Relaxed structures from a DFT study of the etch step (*O)2Si(OH)2 + H2O(g) → (*O)Si(OH)3 + *OH (H2O breaking the Si-O back bond; once the site has reacted with 1 H2O) on amorphous SiO2 with 4.1 OH per nm²

They can include metastable forms, forms that only their symmetry keeps from distorting, and reference structures, such as a clean host or a free molecule. Many lattices were held, and may come from another functional. Learned potentials proposed many of the starting structures, and made any amorphous part.

A slab (14 H, 61 O and 29 Si atoms), relaxed in r2SCAN+rVV10 with the first 34 atoms held:
104
Lattice="12.0481 0 0 -0.1842 12.0409 0 0 0 25" pbc="T T F"
H 6.495 8.504 6
H 1.397 2.37 6.221
H 5.891 4.253 6.189
H 11.44 11.547 6.235
O 0.269 11.591 6.618
O 0.771 2.226 6.933
O 8.161 3.645 7.092
H 10.633 4.226 7.212
Si 6.606 3.958 7.436
Si 6.571 8.685 7.449
Si 0.771 0.764 7.654
O 7.192 10.182 7.744
H 2.94 4.14 7.884
Si 9.444 3.98 8.027
O 5.941 2.668 8.148
O 7.549 7.546 8.092
O 5.076 8.57 8.086
O 2.237 0.405 8.21
O 6.488 5.182 8.481
O 9.145 0.083 8.704
O 11.695 0.874 8.784
O 9.067 5.368 8.81
O 3.884 10.753 8.875
O 9.703 2.679 8.951
Si 7.654 6.183 8.968
Si 7.948 10.878 9.001
Si 3.326 0.06 9.347
Si 10.2 1.178 9.301
Si 4.285 9.267 9.312
O 8.806 9.659 9.647
O 2.968 8.441 9.835
O 6.863 11.426 10.101
O 5.329 9.28 10.562
O 2.308 11.819 10.685
Si 2.985 4.281 9.34
O 2.888 5.87 9.52
O 4.46 1.173 9.656
Si 5.35 2.525 9.661
O 4.384 3.772 9.974
O 1.814 3.518 10.161
O 7.373 6.413 10.554
Si 2.895 7.031 10.61
O 6.514 2.609 10.794
O 10.291 1.053 10.906
Si 9.202 9.494 11.203
O 10.67 10.069 11.441
O 11.701 3.167 11.467
O 1.545 6.975 11.466
O 4.261 6.977 11.5
Si 1.25 3.272 11.666
O 9.085 7.965 11.702
Si 7.078 11.474 11.708
O 9.004 3.158 11.774
Si 10.41 2.33 11.914
Si 5.026 8.362 11.891
Si 7.573 2.417 12.005
Si 7.735 7.082 11.973
O 7.924 0.841 12.068
O 8.138 10.321 12.103
Si 2.004 0.261 12.15
O 1.939 1.897 12.252
O 11.328 5.93 12.435
H 10.765 6.714 12.399
O 0.328 11.77 12.419
O 6.478 7.988 12.491
O 1.515 4.585 12.614
Si 0.869 6.096 12.653
O 5.827 11.294 12.722
O 3.996 9.148 12.846
Si 11.339 10.617 12.806
O 8.111 6.109 13.206
O 2.761 11.538 13.236
O 10.681 1.85 13.426
O -0.022 9.299 13.433
O 7.043 2.762 13.492
O 10.22 11.268 13.794
Si 3.331 10.169 13.913
O 1.191 6.964 14
H 7.904 10.348 14.278
Si 5.884 11.27 14.377
Si 10.218 0.713 14.473
Si 0.868 8.474 14.506
O 2.211 9.347 14.743
O 8.671 0.999 14.821
Si 8.379 6.545 14.757
O 9.725 7.485 14.822
O 7.12 10.293 14.848
Si 7.293 1.877 14.859
O 4.517 10.61 14.919
O 6.151 0.726 14.953
H 6.944 8.255 15.105
O 7.142 7.357 15.411
O 8.616 5.181 15.618
O 11.167 0.812 15.777
O -0.007 8.374 15.866
H 7.589 3.729 16.005
O 7.203 2.843 16.13
Si 10.455 8.155 16.116
H 11.146 0.056 16.371
H 9.15 5.342 16.409
O 9.856 9.628 16.471
H 8.897 9.736 16.451
O 10.205 7.053 17.298
H 10.516 7.24 18.186

A slab (14 H, 61 O and 29 Si atoms), relaxed in r2SCAN+rVV10 with the first 34 atoms held:
104
Lattice="12.0481 0 0 -0.1842 12.0409 0 0 0 25" pbc="T T F"
H 6.495 8.504 6
H 1.397 2.37 6.221
H 5.891 4.253 6.189
H 11.44 11.547 6.235
O 0.269 11.591 6.618
O 0.771 2.226 6.933
O 8.161 3.645 7.092
H 10.633 4.226 7.212
Si 6.606 3.958 7.436
Si 6.571 8.685 7.449
Si 0.771 0.764 7.654
O 7.192 10.182 7.744
H 2.94 4.14 7.884
Si 9.444 3.98 8.027
O 5.941 2.668 8.148
O 7.549 7.546 8.092
O 5.076 8.57 8.086
O 2.237 0.405 8.21
O 6.488 5.182 8.481
O 9.145 0.083 8.704
O 11.695 0.874 8.784
O 9.067 5.368 8.81
O 3.884 10.753 8.875
O 9.703 2.679 8.951
Si 7.654 6.183 8.968
Si 7.948 10.878 9.001
Si 3.326 0.06 9.347
Si 10.2 1.178 9.301
Si 4.285 9.267 9.312
O 8.806 9.659 9.647
O 2.968 8.441 9.835
O 6.863 11.426 10.101
O 5.329 9.28 10.562
O 2.308 11.819 10.685
Si 2.983 4.281 9.338
O 2.884 5.87 9.517
O 4.458 1.174 9.654
Si 5.346 2.525 9.659
O 4.381 3.773 9.973
O 1.811 3.516 10.154
O 7.367 6.418 10.55
Si 2.897 7.031 10.608
O 6.504 2.608 10.796
O 10.282 1.051 10.906
Si 9.197 9.5 11.209
O 11.696 3.165 11.458
O 1.548 6.977 11.465
O 4.264 6.973 11.494
O 10.658 10.083 11.474
Si 1.246 3.269 11.658
O 9.08 7.968 11.705
Si 7.073 11.471 11.712
O 8.992 3.164 11.751
Si 10.396 2.338 11.9
Si 5.026 8.36 11.889
Si 7.566 2.421 12.003
Si 7.733 7.084 11.968
Si 1.999 0.259 12.15
O 7.909 0.844 12.084
O 8.136 10.327 12.103
O 1.935 1.896 12.246
O 11.326 5.923 12.404
H 10.758 6.704 12.417
O 0.323 11.774 12.428
O 6.475 7.981 12.496
O 1.51 4.582 12.607
Si 0.863 6.094 12.642
O 5.82 11.284 12.723
O 3.99 9.142 12.841
Si 11.333 10.628 12.839
O 8.11 6.09 13.185
O 2.754 11.532 13.233
O 10.645 1.869 13.416
O 7.049 2.783 13.493
O -0.036 9.306 13.463
Si 3.325 10.163 13.908
O 10.243 11.296 13.853
O 1.173 6.958 13.993
Si 5.874 11.27 14.379
Si 10.211 0.745 14.493
Si 0.864 8.467 14.516
H 7.978 10.519 14.595
Si 8.425 6.494 14.732
O 2.212 9.334 14.74
O 9.836 7.329 14.803
O 6.136 0.738 14.927
O 8.666 1.03 14.86
Si 7.273 1.892 14.858
O 7.087 10.301 14.899
O 4.508 10.607 14.915
H 7.046 8.266 15.069
O 7.258 7.384 15.415
O 8.591 5.12 15.597
O 11.162 0.79 15.798
O 0.015 8.343 15.888
H 7.527 3.741 16.01
O 7.153 2.848 16.136
Si 10.51 7.968 16.145
H 11.058 1.512 16.42
H 9.169 5.265 16.362
O 9.772 9.329 16.625
H 8.819 9.288 16.753
O 10.369 6.752 17.24
H 10.615 6.93 18.151

A slab (14 H, 61 O and 29 Si atoms), relaxed in r2SCAN+rVV10 with the first 34 atoms held:
104
Lattice="12.0481 0 0 -0.1842 12.0409 0 0 0 25" pbc="T T F"
H 6.495 8.504 6
H 1.397 2.37 6.221
H 5.891 4.253 6.189
H 11.44 11.547 6.235
O 0.269 11.591 6.618
O 0.771 2.226 6.933
O 8.161 3.645 7.092
H 10.633 4.226 7.212
Si 6.606 3.958 7.436
Si 6.571 8.685 7.449
Si 0.771 0.764 7.654
O 7.192 10.182 7.744
H 2.94 4.14 7.884
Si 9.444 3.98 8.027
O 5.941 2.668 8.148
O 7.549 7.546 8.092
O 5.076 8.57 8.086
O 2.237 0.405 8.21
O 6.488 5.182 8.481
O 9.145 0.083 8.704
O 11.695 0.874 8.784
O 9.067 5.368 8.81
O 3.884 10.753 8.875
O 9.703 2.679 8.951
Si 7.654 6.183 8.968
Si 7.948 10.878 9.001
Si 3.326 0.06 9.347
Si 10.2 1.178 9.301
Si 4.285 9.267 9.312
O 8.806 9.659 9.647
O 2.968 8.441 9.835
O 6.863 11.426 10.101
O 5.329 9.28 10.562
O 2.308 11.819 10.685
Si 2.985 4.283 9.339
O 2.89 5.871 9.522
O 4.459 1.173 9.656
Si 5.348 2.524 9.659
O 4.38 3.77 9.975
O 1.81 3.521 10.157
O 7.378 6.406 10.557
Si 2.895 7.033 10.613
O 6.512 2.612 10.792
O 10.293 1.053 10.907
Si 9.206 9.489 11.199
O 10.682 10.059 11.421
O 11.702 3.168 11.478
O 1.54 6.976 11.462
O 4.257 6.981 11.507
Si 1.253 3.275 11.663
O 9.096 7.956 11.688
Si 7.087 11.459 11.719
O 9.004 3.158 11.769
Si 10.407 2.332 11.909
Si 5.029 8.366 11.893
Si 7.573 2.414 11.996
Si 7.741 7.086 11.974
Si 2 0.267 12.143
O 7.924 0.84 12.066
O 8.158 10.322 12.095
O 1.941 1.903 12.252
O 11.328 5.924 12.435
H 10.759 6.703 12.389
O 0.319 11.784 12.394
O 6.482 7.991 12.48
O 1.519 4.586 12.613
Si 0.868 6.095 12.649
O 3.999 9.159 12.843
Si 11.358 10.606 12.778
O 5.854 11.283 12.759
O 8.12 6.133 13.222
O 2.739 11.538 13.234
O 10.665 1.846 13.429
O 0.007 9.297 13.406
O 7.052 2.767 13.488
O 10.258 11.252 13.792
Si 3.324 10.175 13.907
O 1.194 6.955 13.999
Si 10.201 0.683 14.443
Si 5.879 11.276 14.418
Si 0.876 8.469 14.495
O 2.216 9.34 14.74
O 8.664 0.97 14.823
Si 8.369 6.617 14.765
O 9.722 7.55 14.82
Si 7.299 1.885 14.851
O 4.485 10.643 14.919
O 6.151 0.749 14.967
O 7.025 10.27 14.983
H 7.935 10.551 15.135
H 7.009 8.37 15.202
O 7.126 7.423 15.394
O 8.607 5.255 15.643
O 11.105 0.605 15.798
O -0.009 8.384 15.848
H 7.624 3.766 15.959
O 7.281 2.865 16.117
Si 10.438 8.261 16.098
H 10.397 10.504 16.31
H 11.022 1.313 16.442
O 9.82 9.735 16.408
H 9.033 5.465 16.487
O 10.109 7.246 17.337
H 10.118 7.605 18.227

A slab (14 H, 61 O and 29 Si atoms), relaxed in r2SCAN+rVV10 with the first 34 atoms held:
104
Lattice="12.0481 0 0 -0.1842 12.0409 0 0 0 25" pbc="T T F"
H 6.5 8.5 6
H 1.4 2.37 6.22
H 5.89 4.25 6.19
H 11.44 11.55 6.24
O 0.27 11.59 6.62
O 0.77 2.23 6.93
O 8.16 3.64 7.09
H 10.63 4.23 7.21
Si 6.61 3.96 7.44
Si 6.57 8.68 7.45
Si 0.77 0.76 7.65
O 7.19 10.18 7.74
H 2.94 4.14 7.88
Si 9.44 3.98 8.03
O 7.55 7.55 8.09
O 5.08 8.57 8.09
O 2.24 0.4 8.21
O 5.94 2.67 8.15
O 6.49 5.18 8.48
O 9.14 0.08 8.7
O 11.7 0.87 8.78
O 9.07 5.37 8.81
O 3.88 10.75 8.88
O 9.7 2.68 8.95
Si 7.65 6.18 8.97
Si 7.95 10.88 9
Si 10.2 1.18 9.3
Si 4.28 9.27 9.31
Si 3.33 0.06 9.35
O 8.81 9.66 9.65
O 2.97 8.44 9.83
O 6.86 11.43 10.1
O 5.33 9.28 10.56
O 2.31 11.82 10.69
Si 2.983 4.278 9.337
O 2.902 5.868 9.51
O 4.468 1.167 9.658
Si 5.35 2.522 9.662
O 4.376 3.762 9.979
O 1.806 3.528 10.164
O 7.357 6.437 10.542
Si 2.916 7.03 10.6
O 6.514 2.61 10.796
O 10.284 1.039 10.903
Si 9.19 9.482 11.208
O 1.562 6.977 11.45
O 10.657 10.061 11.438
O 11.693 3.162 11.483
O 4.274 6.976 11.494
Si 1.247 3.266 11.669
O 9.083 7.953 11.71
Si 7.063 11.469 11.709
O 9.01 3.141 11.768
Si 10.41 2.304 11.922
Si 5.033 8.364 11.898
Si 7.572 2.419 12.004
Si 7.731 7.065 11.983
O 7.902 0.838 12.1
O 8.113 10.304 12.101
Si 1.989 0.253 12.151
H 10.814 6.747 12.184
O 1.937 1.894 12.253
O 11.341 5.952 12.35
O 0.304 11.781 12.391
O 6.479 7.974 12.51
O 1.501 4.585 12.62
Si 0.888 6.107 12.632
O 5.801 11.287 12.708
Si 11.32 10.626 12.8
O 3.991 9.137 12.856
O 8.105 6.007 13.121
O 2.721 11.513 13.241
O 10.684 1.835 13.431
O -0.026 9.32 13.429
O 7.046 2.794 13.494
H 10.543 4.775 13.694
O 10.189 11.287 13.758
Si 3.305 10.15 13.924
O 1.159 6.965 13.983
H 7.711 10.081 14.098
Si 5.868 11.267 14.365
Si 10.217 0.706 14.486
O 9.958 4.686 14.461
Si 8.915 5.922 14.546
Si 0.821 8.47 14.521
Si 7.292 1.881 14.826
O 9.642 7.37 14.782
O 2.187 9.321 14.756
O 7.144 10.369 14.83
O 6.145 0.739 14.929
O 8.688 1.066 14.878
O 4.489 10.634 14.915
O 11.167 0.748 15.789
O 7.94 5.68 15.814
O -0.095 8.326 15.838
H 7.585 4.779 15.919
O 7.165 2.95 16.049
Si 10.347 8.121 16.062
H 8.815 9.782 16.057
O 9.76 9.635 16.193
H 10.989 11.982 16.316
H 7.257 2.611 16.943
H 9.387 6.63 17.384
O 10.15 7.22 17.391

A slab (16 H, 62 O and 29 Si atoms), relaxed in r2SCAN+rVV10 with the first 34 atoms held:
107
Lattice="12.0481 0 0 -0.1842 12.0409 0 0 0 25" pbc="T T F"
H 6.5 8.5 6
H 1.4 2.37 6.22
H 5.89 4.25 6.19
H 11.44 11.55 6.24
O 0.27 11.59 6.62
O 0.77 2.23 6.93
O 8.16 3.64 7.09
H 10.63 4.23 7.21
Si 6.61 3.96 7.44
Si 6.57 8.68 7.45
Si 0.77 0.76 7.65
O 7.19 10.18 7.74
H 2.94 4.14 7.88
Si 9.44 3.98 8.03
O 7.55 7.55 8.09
O 5.08 8.57 8.09
O 2.24 0.4 8.21
O 5.94 2.67 8.15
O 6.49 5.18 8.48
O 9.14 0.08 8.7
O 11.7 0.87 8.78
O 9.07 5.37 8.81
O 3.88 10.75 8.88
O 9.7 2.68 8.95
Si 7.65 6.18 8.97
Si 7.95 10.88 9
Si 10.2 1.18 9.3
Si 4.28 9.27 9.31
Si 3.33 0.06 9.35
O 8.81 9.66 9.65
O 2.97 8.44 9.83
O 6.86 11.43 10.1
O 5.33 9.28 10.56
O 2.31 11.82 10.69
Si 2.979 4.275 9.34
O 2.884 5.863 9.524
O 4.469 1.167 9.66
Si 5.35 2.523 9.664
O 4.376 3.764 9.977
O 1.804 3.517 10.164
O 7.355 6.44 10.54
Si 2.914 7.032 10.606
O 6.51 2.609 10.805
O 10.285 1.038 10.902
Si 9.189 9.482 11.207
O 10.653 10.069 11.436
O 11.691 3.161 11.494
O 1.568 6.993 11.472
O 4.276 6.976 11.493
Si 1.247 3.262 11.671
O 9.084 7.952 11.711
Si 7.061 11.468 11.709
O 9.008 3.137 11.776
Si 10.408 2.299 11.926
Si 5.037 8.363 11.898
Si 7.57 2.415 12.014
Si 7.732 7.062 11.982
O 7.905 0.834 12.101
O 8.111 10.302 12.102
Si 1.993 0.253 12.153
H 10.816 6.748 12.2
O 1.938 1.893 12.256
O 11.345 5.953 12.365
O 0.309 11.778 12.395
O 6.482 7.972 12.51
O 1.507 4.585 12.615
Si 0.892 6.104 12.639
O 5.801 11.288 12.711
Si 11.328 10.619 12.797
O 3.998 9.137 12.858
O 8.101 5.994 13.11
O 2.729 11.514 13.24
O 10.685 1.817 13.429
O -0.009 9.299 13.394
O 7.049 2.779 13.507
H 10.549 4.718 13.744
O 10.211 11.263 13.784
Si 3.313 10.153 13.924
O 1.163 6.949 14.007
H 7.696 10.06 14.071
Si 5.874 11.261 14.369
Si 10.233 0.693 14.496
O 9.922 4.647 14.477
Si 8.902 5.9 14.538
Si 0.828 8.474 14.507
O 2.189 9.323 14.748
Si 7.311 1.866 14.84
O 9.645 7.345 14.764
O 7.146 10.346 14.816
O 6.162 0.726 14.944
O 8.702 1.041 14.888
O 4.493 10.633 14.919
O 11.191 0.76 15.788
O 7.914 5.686 15.8
O -0.103 8.346 15.815
H 7.564 4.785 15.919
H 0.964 5.753 15.989
Si 10.348 8.085 16.047
H 8.765 9.709 16.025
O 7.2 2.934 16.064
O 9.69 9.551 16.262
H 11.025 12.019 16.348
O 0.705 5.285 16.789
H 7.411 2.611 16.944
H -0.02 5.815 17.144
O 10.273 7.104 17.341
H 9.457 6.596 17.43

A slab (16 H, 62 O and 29 Si atoms), relaxed in r2SCAN+rVV10 with the first 34 atoms held:
107
Lattice="12.0481 0 0 -0.1842 12.0409 0 0 0 25" pbc="T T F"
H 6.5 8.5 6
H 1.4 2.37 6.22
H 5.89 4.25 6.19
H 11.44 11.55 6.24
O 0.27 11.59 6.62
O 0.77 2.23 6.93
O 8.16 3.64 7.09
H 10.63 4.23 7.21
Si 6.61 3.96 7.44
Si 6.57 8.68 7.45
Si 0.77 0.76 7.65
O 7.19 10.18 7.74
H 2.94 4.14 7.88
Si 9.44 3.98 8.03
O 7.55 7.55 8.09
O 5.08 8.57 8.09
O 2.24 0.4 8.21
O 5.94 2.67 8.15
O 6.49 5.18 8.48
O 9.14 0.08 8.7
O 11.7 0.87 8.78
O 9.07 5.37 8.81
O 3.88 10.75 8.88
O 9.7 2.68 8.95
Si 7.65 6.18 8.97
Si 7.95 10.88 9
Si 10.2 1.18 9.3
Si 4.28 9.27 9.31
Si 3.33 0.06 9.35
O 8.81 9.66 9.65
O 2.97 8.44 9.83
O 6.86 11.43 10.1
O 5.33 9.28 10.56
O 2.31 11.82 10.69
Si 2.975 4.283 9.342
O 2.873 5.87 9.532
O 4.465 1.171 9.657
Si 5.345 2.527 9.662
O 4.375 3.771 9.974
O 1.806 3.522 10.171
O 7.314 6.458 10.52
Si 2.885 7.038 10.619
O 6.497 2.609 10.813
O 10.293 1.048 10.904
Si 9.193 9.468 11.216
O 11.664 3.205 11.455
O 1.529 6.979 11.476
O 4.245 6.984 11.514
O 10.667 9.995 11.533
Si 1.218 3.278 11.667
O 9.053 7.937 11.716
Si 7.073 11.477 11.704
O 8.995 3.154 11.764
Si 10.4 2.329 11.907
Si 5.023 8.369 11.892
Si 7.565 2.425 12.014
Si 7.691 7.061 11.963
O 7.911 0.845 12.107
O 8.12 10.309 12.097
Si 1.989 0.241 12.159
O 1.845 1.876 12.247
H 10.794 6.747 12.317
O 11.321 5.959 12.514
O 6.465 7.985 12.516
O 0.373 11.627 12.488
O 1.488 4.584 12.63
Si 0.885 6.115 12.692
O 5.801 11.306 12.687
O 4.003 9.185 12.82
Si 11.321 10.539 12.917
O 8.013 5.932 13.042
O 2.83 11.614 13.223
O 10.686 1.857 13.415
O 7.064 2.796 13.517
O 11.882 9.221 13.659
O 10.204 11.297 13.827
Si 3.347 10.215 13.882
H 10.37 4.932 14.021
O 1.208 6.965 14.036
H 7.669 10.007 14.034
Si 5.882 11.284 14.339
Si 10.254 0.738 14.496
Si 8.5 5.907 14.602
Si 0.898 8.46 14.642
O 9.703 4.83 14.718
O 2.209 9.409 14.656
Si 7.32 1.872 14.841
O 7.178 10.402 14.771
O 6.172 0.739 14.924
O 8.729 1.088 14.922
O 4.524 10.639 14.905
O 8.928 7.436 14.997
O 7.307 5.525 15.624
O 11.233 0.85 15.775
H 7.15 4.576 15.801
H 8.493 10.214 16.013
O 7.156 2.895 16.098
O 0.433 8.383 16.164
H 11.319 0.064 16.322
O 9.221 9.717 16.428
H 11.685 7.915 16.482
Si 8.92 8.129 16.483
H 7.549 2.64 16.937
H 7.091 7.027 16.964
O 10.202 7.427 17.245
O 7.521 7.847 17.249
H 10.267 7.567 18.194

A slab (16 H, 62 O and 29 Si atoms), relaxed in r2SCAN+rVV10 with the first 34 atoms held:
107
Lattice="12.0481 0 0 -0.1842 12.0409 0 0 0 25" pbc="T T F"
H 6.5 8.5 6
H 1.4 2.37 6.22
H 5.89 4.25 6.19
H 11.44 11.55 6.24
O 0.27 11.59 6.62
O 0.77 2.23 6.93
O 8.16 3.64 7.09
H 10.63 4.23 7.21
Si 6.61 3.96 7.44
Si 6.57 8.68 7.45
Si 0.77 0.76 7.65
O 7.19 10.18 7.74
H 2.94 4.14 7.88
Si 9.44 3.98 8.03
O 7.55 7.55 8.09
O 5.08 8.57 8.09
O 2.24 0.4 8.21
O 5.94 2.67 8.15
O 6.49 5.18 8.48
O 9.14 0.08 8.7
O 11.7 0.87 8.78
O 9.07 5.37 8.81
O 3.88 10.75 8.88
O 9.7 2.68 8.95
Si 7.65 6.18 8.97
Si 7.95 10.88 9
Si 10.2 1.18 9.3
Si 4.28 9.27 9.31
Si 3.33 0.06 9.35
O 8.81 9.66 9.65
O 2.97 8.44 9.83
O 6.86 11.43 10.1
O 5.33 9.28 10.56
O 2.31 11.82 10.69
Si 2.986 4.279 9.339
O 2.912 5.87 9.513
O 4.469 1.166 9.659
Si 5.354 2.521 9.663
O 4.376 3.758 9.98
O 1.803 3.537 10.168
O 7.359 6.438 10.542
Si 2.915 7.032 10.603
O 6.526 2.617 10.786
O 10.3 1.047 10.903
Si 9.191 9.486 11.206
O 1.555 6.971 11.446
O 10.663 10.06 11.419
O 11.697 3.173 11.504
O 4.265 6.986 11.509
Si 1.253 3.271 11.674
O 9.087 7.956 11.709
Si 7.068 11.475 11.711
O 9.018 3.144 11.795
Si 10.416 2.305 11.931
Si 5.034 8.372 11.904
Si 7.573 2.417 12.005
Si 7.733 7.071 11.98
Si 1.996 0.258 12.15
O 7.928 0.841 12.06
O 8.118 10.308 12.103
H 10.826 6.739 12.204
O 1.941 1.898 12.253
O 11.351 5.95 12.406
O 0.312 11.78 12.381
O 6.482 7.976 12.51
O 1.517 4.584 12.63
Si 0.908 6.107 12.647
O 5.816 11.315 12.726
Si 11.349 10.605 12.776
O 4.003 9.154 12.864
O 8.117 6.014 13.118
O 2.725 11.523 13.242
O 10.705 1.813 13.437
O 0.016 9.294 13.376
O 7.021 2.771 13.482
H 10.565 4.874 13.762
O 10.231 11.242 13.766
Si 3.316 10.167 13.933
O 1.197 6.964 13.994
H 7.69 10.086 14.125
Si 5.869 11.31 14.39
Si 10.198 0.663 14.455
O 9.97 4.769 14.525
Si 0.84 8.473 14.509
Si 8.867 5.974 14.572
O 8.664 1.001 14.784
Si 7.306 1.895 14.848
O 9.577 7.426 14.814
O 2.193 9.337 14.76
O 7.135 10.395 14.856
O 4.489 10.662 14.924
O 6.128 0.779 14.957
O 11.087 0.731 15.817
O 7.868 5.699 15.805
O -0.109 8.351 15.802
H 7.487 4.805 15.898
O 7.366 2.92 16.087
H 10.144 3.74 16.103
Si 10.342 8.15 16.079
H 8.815 9.814 16.115
O 9.759 9.66 16.255
H 10.925 11.944 16.314
H 8.276 2.952 16.515
H 10.389 2.386 16.799
O 9.853 3.192 16.855
O 10.224 7.217 17.393
H 9.428 6.686 17.499

A slab (16 H, 62 O and 29 Si atoms), relaxed in r2SCAN+rVV10 with the first 34 atoms held:
107
Lattice="12.0481 0 0 -0.1842 12.0409 0 0 0 25" pbc="T T F"
H 6.5 8.5 6
H 1.4 2.37 6.22
H 5.89 4.25 6.19
H 11.44 11.55 6.24
O 0.27 11.59 6.62
O 0.77 2.23 6.93
O 8.16 3.64 7.09
H 10.63 4.23 7.21
Si 6.61 3.96 7.44
Si 6.57 8.68 7.45
Si 0.77 0.76 7.65
O 7.19 10.18 7.74
H 2.94 4.14 7.88
Si 9.44 3.98 8.03
O 7.55 7.55 8.09
O 5.08 8.57 8.09
O 2.24 0.4 8.21
O 5.94 2.67 8.15
O 6.49 5.18 8.48
O 9.14 0.08 8.7
O 11.7 0.87 8.78
O 9.07 5.37 8.81
O 3.88 10.75 8.88
O 9.7 2.68 8.95
Si 7.65 6.18 8.97
Si 7.95 10.88 9
Si 10.2 1.18 9.3
Si 4.28 9.27 9.31
Si 3.33 0.06 9.35
O 8.81 9.66 9.65
O 2.97 8.44 9.83
O 6.86 11.43 10.1
O 5.33 9.28 10.56
O 2.31 11.82 10.69
Si 2.986 4.283 9.336
O 2.917 5.874 9.508
O 4.469 1.167 9.659
Si 5.35 2.523 9.662
O 4.374 3.761 9.979
O 1.802 3.544 10.162
O 7.359 6.449 10.536
Si 2.905 7.032 10.602
O 6.514 2.622 10.794
O 10.289 1.04 10.899
Si 9.189 9.505 11.215
O 1.533 6.954 11.428
O 11.693 3.169 11.48
O 4.25 6.989 11.516
O 10.643 10.104 11.467
Si 1.248 3.269 11.665
O 9.087 7.973 11.716
Si 7.06 11.482 11.712
O 9.011 3.152 11.765
Si 10.406 2.307 11.911
Si 5.032 8.371 11.905
Si 7.571 2.428 12.005
Si 7.737 7.079 11.972
O 7.911 0.851 12.075
O 8.117 10.326 12.113
Si 2 0.261 12.151
O 1.945 1.902 12.245
H 10.804 6.717 12.262
O 0.317 11.791 12.397
O 11.338 5.933 12.455
O 6.479 7.966 12.509
O 1.509 4.577 12.63
Si 0.9 6.099 12.646
O 5.808 11.311 12.723
Si 11.349 10.631 12.823
O 4.005 9.157 12.867
O 8.138 5.999 13.081
O 2.736 11.528 13.24
O 10.68 1.826 13.412
O 0.017 9.295 13.377
O 7.046 2.795 13.493
H 10.51 4.735 13.813
Si 3.32 10.171 13.934
O 10.292 11.275 13.876
O 1.218 6.968 13.981
H 7.817 10.251 14.223
Si 5.87 11.305 14.385
Si 10.242 0.721 14.518
O 9.861 4.633 14.53
Si 0.849 8.475 14.499
Si 8.81 5.893 14.563
O 8.686 1.031 14.827
Si 7.313 1.89 14.842
O 2.198 9.34 14.761
O 6.129 0.785 14.929
O 9.622 7.276 14.858
O 7.119 10.388 14.878
O 4.492 10.662 14.929
O 7.726 5.646 15.717
O 11.138 0.844 15.845
H 7.348 4.753 15.812
O -0.099 8.323 15.792
H 10.064 3.78 16.026
O 7.311 2.905 16.103
Si 10.381 7.993 16.112
H 8.738 9.529 16.314
H 10.913 1.6 16.413
O 9.685 9.411 16.448
H 8.175 2.948 16.572
O 9.936 3.245 16.844
O 10.337 6.906 17.328
H 10.128 3.856 17.565
H 10.693 7.193 18.172

A slab (16 H, 62 O and 29 Si atoms), relaxed in r2SCAN+rVV10 with the first 34 atoms held:
107
Lattice="12.0481 0 0 -0.1842 12.0409 0 0 0 25" pbc="T T F"
H 6.5 8.5 6
H 1.4 2.37 6.22
H 5.89 4.25 6.19
H 11.44 11.55 6.24
O 0.27 11.59 6.62
O 0.77 2.23 6.93
O 8.16 3.64 7.09
H 10.63 4.23 7.21
Si 6.61 3.96 7.44
Si 6.57 8.68 7.45
Si 0.77 0.76 7.65
O 7.19 10.18 7.74
H 2.94 4.14 7.88
Si 9.44 3.98 8.03
O 7.55 7.55 8.09
O 5.08 8.57 8.09
O 2.24 0.4 8.21
O 5.94 2.67 8.15
O 6.49 5.18 8.48
O 9.14 0.08 8.7
O 11.7 0.87 8.78
O 9.07 5.37 8.81
O 3.88 10.75 8.88
O 9.7 2.68 8.95
Si 7.65 6.18 8.97
Si 7.95 10.88 9
Si 10.2 1.18 9.3
Si 4.28 9.27 9.31
Si 3.33 0.06 9.35
O 8.81 9.66 9.65
O 2.97 8.44 9.83
O 6.86 11.43 10.1
O 5.33 9.28 10.56
O 2.31 11.82 10.69
Si 2.987 4.278 9.337
O 2.91 5.869 9.51
O 4.468 1.167 9.658
Si 5.353 2.521 9.663
O 4.378 3.761 9.979
O 1.805 3.536 10.165
O 7.354 6.435 10.541
Si 2.916 7.03 10.599
O 6.521 2.612 10.79
O 10.295 1.043 10.902
Si 9.187 9.488 11.211
O 1.557 6.974 11.442
O 11.692 3.173 11.483
O 4.267 6.982 11.503
O 10.651 10.067 11.455
Si 1.247 3.269 11.668
O 9.078 7.955 11.709
Si 7.063 11.477 11.711
O 9.013 3.148 11.77
Si 10.41 2.308 11.918
Si 5.029 8.372 11.902
Si 7.573 2.419 12.007
Si 7.723 7.073 11.976
O 7.921 0.841 12.074
O 8.11 10.307 12.105
Si 1.99 0.255 12.151
O 1.934 1.897 12.249
H 10.827 6.754 12.181
O 11.344 5.955 12.366
O 0.305 11.782 12.392
O 6.475 7.974 12.511
O 1.502 4.584 12.625
Si 0.898 6.108 12.634
O 5.808 11.306 12.719
Si 11.326 10.629 12.813
O 3.992 9.149 12.857
O 8.094 6.01 13.119
O 2.722 11.52 13.244
O 10.695 1.838 13.425
O -0.015 9.318 13.427
O 7.039 2.79 13.485
H 10.558 4.821 13.668
O 10.213 11.285 13.8
Si 3.315 10.163 13.931
O 1.173 6.967 13.983
H 7.739 10.141 14.112
O 9.978 4.72 14.444
Si 5.876 11.296 14.382
Si 10.203 0.722 14.487
Si 8.924 5.963 14.517
Si 0.835 8.474 14.52
O 9.686 7.388 14.737
O 8.67 1.06 14.834
O 2.196 9.327 14.759
O 7.143 10.375 14.84
O 6.141 0.761 14.945
Si 7.283 1.914 14.862
O 4.497 10.646 14.919
O 7.905 5.637 15.748
O 11.148 0.831 15.796
O -0.085 8.323 15.835
H 7.355 3.843 15.995
O 7.191 2.893 16.123
H 10.849 4.44 16.087
Si 10.361 8.094 16.073
H 8.783 9.718 16.106
O 9.716 9.562 16.3
H 11.131 0.074 16.391
H 8.193 6.007 16.595
O 11.183 4.707 16.962
H 10.545 6.253 17.347
O 10.077 7.123 17.332
H 11.152 3.92 17.513
